Relaxed point defects in PbSb2O6 (P-31m)

Each is one defect in a periodic cell, named by the atoms that it adds and removes. Nearby atoms may have rearranged, and its site needn't be the most stable one. Unless it was free, the lattice is the bulk crystal's, which may come from another functional.

O in place of one Pb atom (O49Pb7Sb16, charge -4), loosely relaxed in r2SCAN:
72
Lattice="-5.3178 -9.2108 0 -10.6357 0 0 0 0 -10.8187" pbc="T T T"
O -8.946 -2.959 -9.251
O -6.274 -1.744 -9.284
O -8.585 -0.023 -9.294
O -11.622 -7.493 -9.217
O -6.363 -7.392 -9.186
O -8.993 -6.358 -9.16
O -14.278 -6.324 -9.185
O -11.297 -4.656 -9.213
O -5.934 -4.595 -9.235
O -3.634 -2.852 -9.233
O -11.653 -1.807 -9.246
O -8.675 -9.19 -9.105
Sb -13.316 -7.737 -8.165
Sb -10.624 -3.084 -8.165
Sb -7.965 -1.548 -8.218
Sb -7.944 -7.659 -8.055
Sb -10.653 -6.182 -8.082
Sb -5.322 -6.136 -8.108
Sb -5.288 -3.054 -8.144
Sb -2.601 -1.531 -8.118
O -6.932 -2.826 -7.071
O -9.585 -1.8 -7.076
O -7.269 -9.209 -6.993
O -14.952 -7.482 -7.02
O -12.302 -6.429 -7.005
O -10.043 -4.623 -7.001
O -4.649 -4.596 -7.029
O -12.246 -2.85 -6.989
O -4.258 -1.771 -7.011
O -7.388 -0.039 -7.039
O -9.601 -7.455 -6.944
O -6.957 -6.324 -6.934
Pb -15.88 -9.193 -5.353
Pb -13.226 -4.612 -5.39
Pb -5.331 -0.082 -5.364
Pb -8.061 -4.574 -5.329
O -3.588 -0.446 -4.048
O -5.949 -7.513 -3.877
O -5.929 -4.721 -3.905
O -9.113 -2.755 -3.872
O -6.442 -1.873 -3.889
O -13.83 -9.146 -3.826
O -14.049 -6.278 -3.804
O -8.97 -6.04 -3.816
O -3.728 -3.129 -3.791
O -11.467 -7.452 -3.722
O -11.328 -4.53 -3.741
O -1.106 -1.647 -3.728
Sb -5.122 -6.185 -2.751
Sb -5.457 -3.199 -2.774
Sb -2.874 -1.663 -2.765
Sb -13.135 -7.661 -2.661
Sb -10.508 -6.033 -2.66
Sb -10.705 -2.958 -2.652
Sb -8.034 -1.523 -2.711
Sb -7.77 -7.719 -2.555
O -6.79 -6.188 -1.701
O -7.125 -3 -1.696
O -1.784 -2.958 -1.654
O -4.566 -1.877 -1.676
O -7.182 -0.055 -1.656
O -14.737 -7.394 -1.583
O -12.161 -6.323 -1.552
O -4.642 -4.614 -1.634
O -9.658 -1.646 -1.626
O -10.003 -4.443 -1.542
O -9.519 -7.153 -1.383
O -2.754 -0.493 -1.124
O -6.873 -8.838 -1.011
Pb -10.405 -9.14 -0.111
Pb -7.975 -4.754 -0.07
Pb -13.294 -4.631 -0.042

O in place of one Pb atom (O49Pb7Sb16, charge -1, atomic moments summing to 0.8 μB), loosely relaxed in r2SCAN:
72
Lattice="-5.3178 -9.2108 0 -10.6357 0 0 0 0 -10.8187" pbc="T T T"
Pb -13.301 -4.636 -10.787
Pb -7.985 -4.591 -10.784
Pb -5.377 -0.007 -10.786
O -11.633 -7.472 -9.229
O -6.35 -7.432 -9.228
O -8.985 -6.341 -9.213
O -3.64 -6.302 -9.179
O -11.294 -4.633 -9.214
O -5.977 -4.598 -9.216
O -8.965 -2.914 -9.187
O -3.674 -2.884 -9.218
O -11.668 -1.795 -9.222
O -6.31 -1.748 -9.225
O -8.574 -0.007 -9.224
O -3.351 -0.012 -9.2
Sb -13.302 -7.697 -8.14
Sb -7.957 -7.687 -8.135
Sb -10.63 -6.154 -8.11
Sb -5.339 -6.164 -8.133
Sb -10.656 -3.068 -8.132
Sb -5.314 -3.079 -8.111
Sb -7.987 -1.53 -8.143
Sb -2.643 -1.548 -8.132
O -14.947 -7.484 -7.019
O -9.624 -7.488 -7.019
O -12.278 -6.393 -7.007
O -6.975 -6.361 -6.98
O -10.005 -4.608 -7.009
O -4.689 -4.624 -7.01
O -1.659 -2.874 -6.98
O -6.968 -2.845 -7.015
O -9.625 -1.754 -7.016
O -4.305 -1.756 -7.011
O -7.313 -0.01 -6.989
O -2.007 -0.012 -7.018
Pb -13.291 -4.656 -5.459
Pb -7.972 -4.568 -5.46
Pb -10.607 -0.009 -5.457
Pb -5.379 -0.009 -5.471
O -9.016 -6.337 -3.868
O -3.703 -2.873 -3.875
O -11.668 -7.454 -3.832
O -6.315 -7.477 -3.796
O -14.295 -6.356 -3.842
O -11.286 -4.588 -3.805
O -5.967 -4.631 -3.807
O -8.979 -2.864 -3.84
O -6.346 -1.76 -3.823
O -11.626 -1.733 -3.783
O -8.63 -0.007 -3.805
O -3.23 -0.005 -3.699
Sb -7.982 -7.577 -2.75
Sb -13.31 -7.684 -2.692
Sb -5.281 -6.151 -2.687
Sb -10.662 -6.141 -2.727
Sb -10.598 -3.073 -2.681
Sb -5.342 -3.081 -2.725
Sb -2.667 -1.644 -2.748
Sb -7.994 -1.541 -2.687
O -9.612 -7.465 -1.633
O -14.916 -7.43 -1.595
O -12.269 -6.367 -1.592
O -6.981 -6.305 -1.631
O -9.975 -4.64 -1.61
O -4.653 -4.586 -1.615
O -12.306 -2.925 -1.633
O -6.955 -2.866 -1.595
O -9.595 -1.798 -1.586
O -4.291 -1.768 -1.624
O -7.273 -0.006 -1.638
O -2.033 -0.006 -1.523
O -0.998 -0.009 -0.665

O in place of one Pb atom (O49Pb7Sb16, charge -3, atomic moments summing to 0.9 μB), loosely relaxed in r2SCAN:
72
Lattice="-5.3178 -9.2108 0 -10.6357 0 0 0 0 -10.8187" pbc="T T T"
O -11.626 -7.488 -9.236
O -6.345 -7.401 -9.249
O -8.992 -6.354 -9.234
O -14.257 -6.323 -9.196
O -11.298 -4.629 -9.193
O -5.928 -4.582 -9.239
O -8.964 -2.929 -9.168
O -3.663 -2.844 -9.2
O -11.655 -1.818 -9.172
O -6.313 -1.749 -9.205
O -8.592 -0.028 -9.225
O -3.358 -0.006 -9.15
Sb -5.312 -6.146 -8.154
Sb -13.297 -7.728 -8.146
Sb -7.943 -7.664 -8.144
Sb -10.632 -6.166 -8.122
Sb -10.637 -3.081 -8.09
Sb -5.308 -3.06 -8.103
Sb -7.989 -1.543 -8.125
Sb -2.624 -1.537 -8.094
O -7.302 -9.188 -7.009
O -9.589 -7.455 -7.012
O -4.311 -7.468 -7.026
O -12.274 -6.416 -7.018
O -6.96 -6.326 -7.012
O -10.011 -4.638 -6.991
O -4.66 -4.616 -7.026
O -6.957 -2.871 -7.003
O -9.611 -1.779 -6.983
O -4.281 -1.763 -6.975
O -7.339 -0.022 -6.992
O -12.28 -2.86 -6.935
Pb -5.319 -9.092 -5.387
Pb -7.984 -4.655 -5.393
Pb -13.265 -4.645 -5.426
Pb -5.267 -0.011 -5.374
O -6.216 -7.264 -4.038
O -14.213 -6.292 -3.854
O -5.93 -4.548 -3.917
O -3.684 -2.944 -3.876
O -8.984 -2.84 -3.859
O -3.406 -0.194 -3.884
O -13.956 -9.182 -3.81
O -11.659 -7.444 -3.794
O -9.018 -6.353 -3.802
O -11.246 -4.583 -3.828
O -6.354 -1.712 -3.846
O -0.962 -1.661 -3.735
Sb -5.269 -6.095 -2.788
Sb -5.354 -3.068 -2.773
Sb -2.706 -1.625 -2.771
Sb -13.312 -7.654 -2.689
Sb -7.916 -7.637 -2.666
Sb -10.654 -6.121 -2.689
Sb -10.606 -3.045 -2.688
Sb -8 -1.514 -2.711
O -4.322 -7.41 -1.664
O -6.914 -6.047 -1.709
O -4.606 -4.56 -1.691
O -12.353 -3.032 -1.727
O -6.984 -2.878 -1.653
O -4.379 -1.786 -1.66
O -12.591 -9.197 -1.645
O -12.328 -6.296 -1.604
O -9.978 -4.587 -1.604
O -9.567 -1.8 -1.587
O -9.736 -7.38 -1.516
O -2.326 -0.433 -1.084
O -1.141 -0.527 -0.505
Pb -10.568 -9.171 -0.056
Pb -7.937 -4.597 -0.058
Pb -2.681 -4.593 -0.037

O in place of one Sb atom (O49Pb8Sb15, charge +1), loosely relaxed in r2SCAN:
72
Lattice="-5.3178 -9.2108 0 -10.6357 0 0 0 0 -10.8187" pbc="T T T"
Pb -5.319 -9.083 -10.708
Pb -5.389 -0.013 -10.718
Pb -13.431 -4.854 -10.534
O -6.563 -7.535 -9.596
O -9.114 -6.378 -9.309
O -14.227 -6.432 -9.155
O -11.341 -4.622 -9.101
O -11.634 -1.771 -9.104
O -8.624 -0.07 -9.112
O -3.41 -0.109 -9.123
O -11.65 -7.572 -9.005
O -3.65 -2.963 -9
O -8.955 -2.916 -9.029
O -6.254 -1.83 -9.038
O -6.17 -4.622 -8.874
Sb -7.937 -7.676 -8.311
Sb -13.436 -7.685 -7.976
Sb -10.654 -6.176 -8.038
O -5.88 -5.753 -8.031
Sb -10.64 -3.097 -8.005
Sb -7.939 -1.549 -7.994
Sb -2.628 -1.546 -8.001
Sb -5.247 -3.096 -7.819
O -7.038 -6.082 -7.292
O -7.172 -9.135 -7.036
O -9.452 -7.407 -7.008
O -12.323 -6.338 -6.866
O -9.998 -4.633 -6.922
O -9.659 -1.715 -6.86
O -7.339 -0.009 -6.901
O -12.269 -2.863 -6.85
O -6.945 -2.829 -6.799
O -4.228 -1.698 -6.833
O -15.035 -7.725 -6.75
O -4.557 -4.566 -6.69
Pb -15.85 -9.18 -5.477
Pb -2.711 -4.603 -5.464
Pb -10.626 -9.116 -5.447
Pb -7.977 -4.597 -5.379
O -6.277 -7.499 -3.955
O -8.942 -2.854 -3.973
O -11.529 -1.578 -4.007
O -14.016 -9.189 -3.93
O -8.604 -9.193 -3.931
O -11.676 -7.428 -3.899
O -9.019 -6.371 -3.904
O -3.629 -6.27 -3.918
O -11.311 -4.584 -3.918
O -5.947 -4.558 -3.905
O -3.604 -2.862 -3.911
O -6.29 -1.705 -3.892
Sb -10.587 -3.03 -2.856
Sb -7.984 -7.678 -2.803
Sb -13.306 -7.64 -2.789
Sb -10.657 -6.141 -2.765
Sb -5.307 -6.093 -2.824
Sb -5.281 -3.039 -2.77
Sb -7.953 -1.532 -2.808
Sb -2.62 -1.483 -2.821
O -6.992 -6.295 -1.788
O -12.226 -2.803 -1.819
O -12.664 -9.188 -1.736
O -7.291 -9.175 -1.709
O -9.625 -7.459 -1.67
O -4.333 -7.432 -1.73
O -12.292 -6.348 -1.656
O -9.941 -4.584 -1.747
O -4.677 -4.592 -1.679
O -6.955 -2.854 -1.697
O -9.586 -1.76 -1.733
O -4.272 -1.694 -1.72
Pb -8.05 -4.707 -0.075

O in place of one Sb atom (O49Pb8Sb15, charge -1, atomic moments summing to 1.8 μB), loosely relaxed in r2SCAN:
72
Lattice="-5.3178 -9.2108 0 -10.6357 0 0 0 0 -10.8187" pbc="T T T"
Pb -5.308 -9.144 -10.759
Pb -5.403 -0.045 -10.781
Pb -13.357 -4.724 -10.673
O -6.513 -7.532 -9.627
O -9.065 -6.349 -9.376
O -14.166 -6.342 -9.268
O -3.401 -0.096 -9.276
O -11.612 -7.505 -9.198
O -11.306 -4.603 -9.211
O -8.967 -2.873 -9.191
O -11.659 -1.775 -9.243
O -8.567 -0.032 -9.234
O -3.685 -2.971 -9.07
O -6.278 -1.889 -9.138
O -6.184 -4.638 -8.908
Sb -7.943 -7.688 -8.388
Sb -13.331 -7.648 -8.111
Sb -10.617 -6.156 -8.134
O -5.887 -5.806 -8.12
Sb -10.629 -3.067 -8.114
Sb -7.948 -1.533 -8.094
Sb -2.651 -1.536 -8.118
Sb -5.287 -3.087 -7.854
O -7.03 -6.149 -7.325
O -7.239 -9.134 -7.172
O -9.472 -7.427 -7.096
O -14.877 -7.564 -6.959
O -12.218 -6.379 -6.984
O -9.96 -4.604 -7.039
O -12.266 -2.826 -6.99
O -9.635 -1.719 -7.013
O -4.269 -1.617 -6.958
O -7.267 0.001 -7.033
O -7.003 -2.786 -6.855
O -4.694 -4.42 -6.629
Pb -15.874 -9.08 -5.572
Pb -10.625 -9.109 -5.453
Pb -2.705 -4.638 -5.469
Pb -7.964 -4.557 -5.365
O -13.954 -9.197 -3.833
O -11.678 -7.447 -3.799
O -6.346 -7.428 -3.842
O -9.016 -6.389 -3.815
O -3.694 -6.323 -3.805
O -11.244 -4.623 -3.786
O -5.999 -4.563 -3.774
O -8.947 -2.886 -3.835
O -3.645 -2.884 -3.789
O -11.613 -1.768 -3.825
O -6.291 -1.704 -3.811
O -3.294 -0.033 -3.819
Sb -13.328 -7.657 -2.708
Sb -7.988 -7.703 -2.723
Sb -10.645 -6.16 -2.68
Sb -5.351 -6.116 -2.707
Sb -10.616 -3.083 -2.709
Sb -5.294 -3.04 -2.689
Sb -2.614 -1.558 -2.707
Sb -7.965 -1.521 -2.737
O -12.682 -9.192 -1.618
O -9.645 -7.512 -1.602
O -4.348 -7.451 -1.613
O -12.304 -6.35 -1.58
O -7.021 -6.33 -1.641
O -9.946 -4.628 -1.588
O -4.701 -4.601 -1.574
O -12.252 -2.875 -1.589
O -6.95 -2.818 -1.603
O -9.589 -1.781 -1.628
O -4.27 -1.736 -1.589
O -1.973 -0.001 -1.63
Pb -8.015 -4.634 -0.049

O in place of one Sb atom (O49Pb8Sb15, charge -3), loosely relaxed in r2SCAN:
72
Lattice="-5.3178 -9.2108 0 -10.6357 0 0 0 0 -10.8187" pbc="T T T"
Pb -5.317 -9.203 -10.761
Pb -5.443 -0.049 -10.705
Pb -13.346 -4.706 -10.618
O -6.65 -7.679 -9.858
O -9.054 -6.332 -9.412
O -14.074 -6.329 -9.334
O -13.911 -9.194 -9.207
O -11.564 -7.532 -9.164
O -11.281 -4.601 -9.202
O -8.996 -2.825 -9.201
O -1.086 -1.815 -9.25
O -3.495 -0.13 -9.244
O -6.301 -1.882 -9.1
O -3.723 -3.016 -8.956
O -6.176 -4.601 -8.893
Sb -7.904 -7.698 -8.469
O -5.821 -5.837 -8.246
Sb -13.355 -7.571 -8.094
Sb -10.576 -6.152 -8.141
Sb -10.647 -3.055 -8.1
Sb -7.979 -1.484 -8.089
Sb -2.695 -1.544 -8.092
Sb -5.341 -3.099 -7.768
O -6.946 -6.243 -7.397
O -7.218 -9.141 -7.239
O -12.543 -9.186 -7.059
O -9.416 -7.416 -7.126
O -9.901 -4.582 -7.059
O -12.146 -6.361 -6.979
O -1.649 -2.834 -6.972
O -9.679 -1.664 -7.038
O -4.307 -1.57 -6.926
O -14.721 -7.485 -6.77
O -7.092 -2.738 -6.83
O -4.896 -4.266 -6.364
Pb -5.23 -8.996 -5.611
Pb -10.627 -9.041 -5.525
Pb -2.85 -4.728 -5.51
Pb -7.78 -4.636 -5.466
O -8.894 -2.925 -3.865
O -11.585 -1.79 -3.862
O -13.951 -9.2 -3.833
O -11.716 -7.449 -3.8
O -6.369 -7.378 -3.831
O -9.045 -6.429 -3.836
O -11.261 -4.648 -3.801
O -3.621 -2.921 -3.774
O -6.255 -1.694 -3.808
O -3.274 -0.051 -3.836
O -3.72 -6.309 -3.749
O -6.006 -4.553 -3.728
Sb -10.584 -3.109 -2.76
Sb -7.947 -1.533 -2.764
Sb -13.35 -7.667 -2.687
Sb -8.004 -7.711 -2.726
Sb -10.659 -6.176 -2.69
Sb -5.38 -6.108 -2.657
Sb -5.268 -3.032 -2.672
Sb -2.572 -1.574 -2.733
O -9.562 -1.818 -1.665
O -1.938 -0.005 -1.668
O -12.704 -9.205 -1.614
O -9.664 -7.543 -1.614
O -4.381 -7.474 -1.599
O -12.304 -6.375 -1.569
O -7.068 -6.319 -1.629
O -9.933 -4.65 -1.614
O -12.196 -2.863 -1.617
O -6.919 -2.785 -1.59
O -4.222 -1.737 -1.592
O -4.736 -4.599 -1.53
Pb -7.984 -4.615 -0.008

O in place of one Sb atom (O49Pb8Sb15, charge -5), loosely relaxed in r2SCAN:
72
Lattice="-5.3178 -9.2108 0 -10.6357 0 0 0 0 -10.8187" pbc="T T T"
Pb -10.652 -0.065 -10.765
Pb -10.684 -9.199 -10.741
Pb -7.885 -4.502 -10.704
Pb -13.293 -4.689 -10.642
O -6.443 -7.714 -9.689
O -8.931 -6.394 -9.403
O -11.168 -4.607 -9.294
O -6.163 -4.415 -9.325
O -9.02 -2.664 -9.327
O -1.097 -1.852 -9.322
O -3.407 -0.139 -9.302
O -14.013 -9.01 -9.153
O -11.57 -7.464 -9.217
O -3.732 -2.994 -9.156
O -6.338 -1.613 -9.213
O -14.043 -6.105 -9.136
Sb -7.822 -7.761 -8.413
Sb -10.479 -6.145 -8.194
Sb -10.612 -3.046 -8.159
Sb -2.714 -1.627 -8.155
Sb -8.007 -1.369 -8.158
Sb -13.291 -7.459 -8.059
Sb -5.458 -3.17 -8.099
O -6.847 -6.435 -7.308
O -9.466 -7.529 -7.186
O -9.766 -4.565 -7.185
O -1.935 -0.073 -7.214
O -12.56 -9.109 -7.065
O -12.297 -2.953 -7.087
O -4.366 -1.686 -7.074
O -9.705 -1.62 -7.115
O -12.004 -6.31 -6.982
O -7.105 -2.681 -7.037
O -14.498 -7.207 -6.578
O -5.125 -4.311 -6.592
O -6.771 -6.912 -5.906
Pb -3.141 -5 -5.707
Pb -10.564 -9.132 -5.64
Pb -5.319 -8.746 -5.619
Pb -7.488 -4.689 -5.613
O -11.288 -4.653 -3.896
O -8.931 -2.895 -3.921
O -11.617 -1.735 -3.889
O -13.93 -9.189 -3.817
O -11.658 -7.488 -3.821
O -8.951 -6.401 -3.823
O -3.651 -2.892 -3.81
O -6.28 -1.761 -3.85
O -3.264 -0.008 -3.82
O -3.695 -6.357 -3.691
O -5.915 -4.649 -3.71
O -6.224 -7.556 -3.587
Sb -10.624 -6.143 -2.765
Sb -10.614 -3.104 -2.847
Sb -7.969 -1.569 -2.799
Sb -2.601 -1.562 -2.753
Sb -13.276 -7.704 -2.67
Sb -7.977 -7.693 -2.669
Sb -5.27 -3.058 -2.692
Sb -5.31 -6.15 -2.534
O -9.983 -4.614 -1.697
O -12.222 -2.864 -1.674
O -9.592 -1.819 -1.712
O -9.649 -7.487 -1.624
O -12.239 -6.401 -1.595
O -6.931 -2.832 -1.633
O -4.259 -1.737 -1.613
O -7.339 -0.058 -1.618
O -2.027 -0.031 -1.587
O -14.881 -7.456 -1.474
O -7.016 -6.323 -1.546
O -4.68 -4.578 -1.508

O in place of one Sb atom (O49Pb8Sb15, charge -2, atomic moments summing to 0.9 μB), loosely relaxed in r2SCAN:
72
Lattice="-5.3178 -9.2108 0 -10.6357 0 0 0 0 -10.8187" pbc="T T T"
Pb -5.285 -9.129 -10.748
Pb -5.432 -0.028 -10.747
Pb -13.365 -4.751 -10.64
O -6.525 -7.533 -9.644
O -14.128 -6.38 -9.36
O -9.058 -6.341 -9.372
O -3.414 -0.095 -9.279
O -11.589 -7.539 -9.161
O -11.288 -4.607 -9.206
O -8.963 -2.876 -9.196
O -1.025 -1.774 -9.238
O -8.578 -0.039 -9.234
O -6.283 -1.911 -9.146
O -3.694 -2.966 -9.045
O -6.157 -4.657 -8.905
Sb -7.942 -7.688 -8.392
Sb -13.396 -7.608 -8.111
Sb -10.622 -6.164 -8.132
O -5.854 -5.827 -8.126
Sb -10.625 -3.069 -8.114
Sb -7.945 -1.523 -8.097
Sb -2.658 -1.535 -8.115
Sb -5.29 -3.09 -7.844
O -7.003 -6.166 -7.328
O -7.248 -9.134 -7.191
O -9.456 -7.414 -7.086
O -7.227 -0.002 -7.071
O -12.212 -6.366 -6.982
O -9.95 -4.605 -7.037
O -12.267 -2.831 -6.992
O -9.624 -1.73 -7.019
O -7.01 -2.796 -6.858
O -4.278 -1.61 -6.946
O -14.813 -7.579 -6.85
O -4.703 -4.416 -6.611
Pb -15.859 -9.065 -5.593
Pb -10.657 -9.092 -5.487
Pb -2.709 -4.675 -5.484
Pb -7.968 -4.568 -5.376
O -13.939 -9.193 -3.834
O -11.689 -7.437 -3.807
O -6.367 -7.396 -3.845
O -9.027 -6.39 -3.813
O -3.699 -6.304 -3.788
O -11.244 -4.625 -3.785
O -6.012 -4.551 -3.783
O -8.943 -2.887 -3.835
O -3.644 -2.89 -3.788
O -11.616 -1.779 -3.83
O -6.29 -1.697 -3.815
O -3.298 -0.032 -3.817
Sb -13.336 -7.653 -2.708
Sb -7.991 -7.703 -2.723
Sb -10.652 -6.161 -2.678
Sb -5.37 -6.107 -2.708
Sb -10.62 -3.078 -2.711
Sb -5.294 -3.035 -2.694
Sb -2.607 -1.558 -2.709
Sb -7.963 -1.515 -2.741
O -12.69 -9.187 -1.612
O -7.285 -9.205 -1.634
O -9.65 -7.514 -1.602
O -4.367 -7.457 -1.629
O -12.3 -6.368 -1.578
O -7.039 -6.324 -1.633
O -9.943 -4.628 -1.591
O -4.738 -4.598 -1.577
O -12.239 -2.858 -1.589
O -6.95 -2.807 -1.605
O -9.583 -1.78 -1.631
O -4.269 -1.731 -1.597
Pb -8.008 -4.629 -0.04

O in place of one Sb atom (O49Pb8Sb15, charge -4, atomic moments summing to 0.9 μB), loosely relaxed in r2SCAN:
72
Lattice="-5.3178 -9.2108 0 -10.6357 0 0 0 0 -10.8187" pbc="T T T"
Pb -10.709 -9.2 -10.76
Pb -10.65 -0.036 -10.753
Pb -7.874 -4.507 -10.711
Pb -13.3 -4.714 -10.644
O -6.38 -7.69 -9.548
O -8.935 -6.399 -9.384
O -11.172 -4.612 -9.271
O -6.175 -4.436 -9.307
O -9.008 -2.691 -9.296
O -1.072 -1.838 -9.283
O -3.396 -0.185 -9.337
O -14.008 -9.039 -9.167
O -11.582 -7.472 -9.208
O -14.075 -6.144 -9.16
O -6.323 -1.636 -9.204
O -3.71 -3.022 -9.143
Sb -7.885 -7.818 -8.447
Sb -10.505 -6.155 -8.177
Sb -7.991 -1.379 -8.16
Sb -13.321 -7.473 -8.058
Sb -5.441 -3.191 -8.096
Sb -10.604 -3.06 -8.139
Sb -2.705 -1.65 -8.136
O -9.478 -7.553 -7.189
O -7.089 -6.306 -7.249
O -1.965 -0.054 -7.188
O -12.579 -9.116 -7.06
O -9.775 -4.582 -7.15
O -12.279 -2.948 -7.054
O -4.36 -1.701 -7.071
O -9.679 -1.638 -7.083
O -12.044 -6.314 -6.98
O -7.086 -2.671 -7.01
O -14.56 -7.269 -6.59
O -5.115 -4.341 -6.605
O -6.62 -6.779 -6.056
Pb -3.13 -4.962 -5.696
Pb -10.593 -9.179 -5.613
Pb -5.215 -8.931 -5.595
Pb -7.608 -4.434 -5.495
O -8.934 -6.387 -3.858
O -11.271 -4.64 -3.907
O -8.928 -2.877 -3.918
O -6.292 -1.78 -3.859
O -11.596 -1.728 -3.883
O -13.925 -9.197 -3.831
O -11.651 -7.485 -3.845
O -3.645 -2.882 -3.817
O -3.253 -0.007 -3.849
O -6.236 -7.517 -3.671
O -3.691 -6.35 -3.717
O -5.921 -4.629 -3.715
Sb -10.612 -6.142 -2.787
Sb -10.618 -3.105 -2.827
Sb -7.959 -1.56 -2.779
Sb -2.597 -1.551 -2.761
Sb -13.27 -7.69 -2.694
Sb -7.965 -7.689 -2.703
Sb -5.257 -3.056 -2.685
Sb -5.307 -6.15 -2.565
O -9.639 -7.49 -1.658
O -9.967 -4.618 -1.706
O -12.228 -2.857 -1.673
O -9.585 -1.818 -1.703
O -12.23 -6.395 -1.618
O -6.997 -6.347 -1.556
O -6.92 -2.823 -1.623
O -4.256 -1.719 -1.622
O -7.331 -0.041 -1.633
O -2.008 -0.015 -1.613
O -14.885 -7.467 -1.511
O -4.67 -4.587 -1.52

Pb in place of one O atom (O47Pb9Sb16, charge +2), loosely relaxed in r2SCAN:
72
Lattice="-5.3178 -9.2108 0 -10.6357 0 0 0 0 -10.8187" pbc="T T T"
Pb -8.015 -4.623 -10.782
Pb -2.603 -4.378 -10.794
Pb -4.987 -0.154 -10.797
Pb -13.38 -7.994 -10.674
O -6.203 -1.737 -9.354
O -9.003 -2.88 -9.29
O -11.689 -1.88 -9.269
O -3.177 -0.078 -9.265
O -9.001 -6.459 -9.215
O -5.947 -4.681 -9.234
O -3.651 -2.911 -9.234
O -6.258 -7.548 -9.119
O -11.267 -4.672 -9.147
O -11.751 -7.502 -8.888
O -14.219 -6.44 -8.926
Sb -8.01 -1.364 -8.274
Sb -5.373 -3.074 -8.175
Sb -7.963 -7.737 -8.083
Sb -10.565 -3.102 -8.109
Sb -2.643 -1.623 -8.086
Sb -10.558 -6.139 -8.012
Sb -5.362 -6.149 -8.013
Sb -13.236 -7.506 -7.502
O -7.03 -2.725 -7.149
O -9.655 -1.725 -7.053
O -9.615 -7.55 -6.982
O -7.032 -6.372 -6.978
O -9.849 -4.604 -7.002
O -4.765 -4.567 -6.98
O -12.227 -2.895 -7
O -4.301 -1.811 -7.04
O -2.039 -0.074 -6.998
O -12.683 -9.144 -6.692
O -4.388 -7.385 -6.723
O -12.127 -6.164 -6.704
Pb -7.904 -4.502 -5.443
Pb -10.713 -0.158 -5.412
Pb -5.252 -0.134 -5.405
Pb -2.728 -4.413 -5.347
O -11.594 -7.452 -3.932
O -3.679 -6.338 -3.91
O -8.647 -0.093 -3.94
O -8.598 -9.183 -3.783
O -6.319 -7.498 -3.798
O -8.98 -6.269 -3.794
O -5.951 -4.636 -3.792
O -9.067 -2.921 -3.804
O -3.732 -2.805 -3.766
O -6.363 -1.837 -3.825
O -1.074 -1.794 -3.763
O -11.415 -4.615 -3.723
Sb -13.286 -7.727 -2.987
Sb -8.021 -1.6 -2.76
Sb -7.977 -7.616 -2.721
Sb -10.654 -6.158 -2.711
Sb -5.298 -6.169 -2.721
Sb -10.685 -3.1 -2.66
Sb -5.368 -3.114 -2.662
Sb -2.711 -1.513 -2.687
O -7.291 -0.023 -1.789
O -14.891 -7.565 -1.732
O -9.629 -7.463 -1.623
O -12.343 -6.52 -1.641
O -6.916 -6.387 -1.573
O -4.627 -4.639 -1.604
O -7.029 -2.894 -1.591
O -9.663 -1.732 -1.616
O -7.463 -9.202 -1.519
O -10.091 -4.63 -1.54
O -1.665 -2.755 -1.489
O -4.33 -1.794 -1.535
Pb -0.409 -0.246 -0.043

Pb in place of one O atom (O47Pb9Sb16, charge +4), loosely relaxed in r2SCAN:
72
Lattice="-5.3178 -9.2108 0 -10.6357 0 0 0 0 -10.8187" pbc="T T T"
Pb -0.988 -0.034 -10.653
O -3.02 -0.014 -9.278
O -11.717 -7.477 -9.151
O -14.319 -6.486 -9.236
O -8.951 -6.441 -9.233
O -11.273 -4.632 -9.197
O -5.944 -4.597 -9.204
O -9.006 -2.754 -9.236
O -3.626 -2.784 -9.221
O -6.382 -1.755 -9.152
O -6.321 -7.444 -9.136
O -11.639 -1.793 -9.122
Sb -10.562 -6.157 -8.133
Sb -5.321 -6.105 -8.073
Sb -10.633 -3.13 -8.063
Sb -5.239 -3.078 -8.127
Sb -7.943 -7.662 -8.006
Sb -2.622 -1.564 -7.991
Sb -13.244 -7.44 -7.899
Sb -7.92 -1.794 -7.916
O -7.559 -0.013 -7.241
O -9.862 -4.643 -7.053
O -4.538 -4.6 -7.056
O -9.631 -7.525 -7.008
O -4.305 -1.721 -6.991
O -4.303 -7.409 -6.931
O -12.141 -6.276 -6.869
O -6.941 -6.331 -6.933
O -6.824 -2.959 -6.876
O -12.25 -2.891 -6.918
O -9.604 -1.836 -6.926
O -2.017 -0.004 -6.924
Pb -5.273 -0.005 -5.358
Pb -7.966 -4.645 -5.32
Pb -2.641 -4.557 -5.317
Pb -0.008 -0.005 -5.333
O -13.761 -9.204 -3.951
O -11.565 -7.319 -3.902
O -6.252 -1.854 -3.878
O -8.7 -9.203 -3.82
O -3.755 -6.4 -3.847
O -8.985 -6.254 -3.772
O -3.674 -2.93 -3.78
O -9.068 -2.793 -3.828
O -6.355 -7.591 -3.709
O -6.007 -4.739 -3.741
O -11.322 -4.446 -3.725
O -1.033 -1.599 -3.692
Sb -13.208 -7.624 -2.887
Sb -7.899 -1.564 -2.856
Sb -8.071 -7.641 -2.716
Sb -10.656 -5.993 -2.686
Sb -5.343 -3.199 -2.689
Sb -2.755 -1.554 -2.716
Sb -5.327 -6.256 -2.633
Sb -10.637 -2.931 -2.614
O -12.495 -9.192 -1.729
O -12.332 -6.312 -1.662
O -7.013 -2.893 -1.654
O -14.795 -7.623 -1.623
O -9.694 -7.356 -1.596
O -4.672 -4.713 -1.558
O -4.373 -1.85 -1.591
O -9.481 -1.558 -1.604
O -7.802 -9.204 -1.483
O -6.947 -6.504 -1.491
O -9.995 -4.484 -1.54
O -1.633 -2.688 -1.478
Pb -4.953 0.001 -0.087
Pb -13.946 -9.123 -0.038
Pb -13.263 -4.555 -0.035
Pb -7.945 -4.639 -0.034
